Relaxed surfaces of ScZr4N5 (I4/m)

Miller indices refer to the conventional cell with roughly a = 7.3 Å, c = 4.6 Å. A slab's termination, or an adsorbate's site, needn't be the most stable one. Unless it was free, the lattice is the bulk crystal's, which may come from another functional.

A (001) slab with N added as an adsorbate (N21Sc4Zr16), relaxed in RPBE with the first 20 atoms held:
41
Lattice="7.2737 0 0 0 7.2737 0 0 0 21.9093" pbc="T T F"
N 5.086 0.726 6.233
N 0.726 2.188 6.233
N 3.637 3.637 6.207
N 6.548 5.086 6.233
N 2.188 6.548 6.233
Sc 0 0 6.348
Zr 2.891 1.456 6.377
Zr 5.817 2.891 6.377
Zr 1.456 4.383 6.377
Zr 4.383 5.817 6.377
N 0 0 8.499
N 2.921 1.477 8.474
N 5.797 2.921 8.474
N 1.477 4.353 8.474
N 4.353 5.797 8.474
Zr 5.106 0.727 8.622
Zr 0.727 2.168 8.622
Sc 3.637 3.637 8.594
Zr 6.547 5.106 8.622
Zr 2.168 6.547 8.622
Zr 2.854 1.465 10.826
Zr 5.854 2.885 10.798
Zr 1.47 4.379 10.83
Zr 4.331 5.822 10.807
Sc 0.05 0.007 10.862
N 5.103 0.719 10.902
N 3.646 3.656 10.903
N 6.546 5.087 10.935
N 0.717 2.178 10.972
N 2.176 6.553 10.975
Zr 5.1 0.746 13.011
N 3.081 1.558 12.964
Zr 6.536 5.075 13.042
N 7.12 7.178 12.983
Sc 3.642 3.661 13.07
N 5.839 2.9 13.168
N 1.438 4.378 13.213
N 4.371 5.845 13.171
Zr 0.816 2.071 13.41
Zr 2.126 6.653 13.405
N 1.47 0.726 14.755
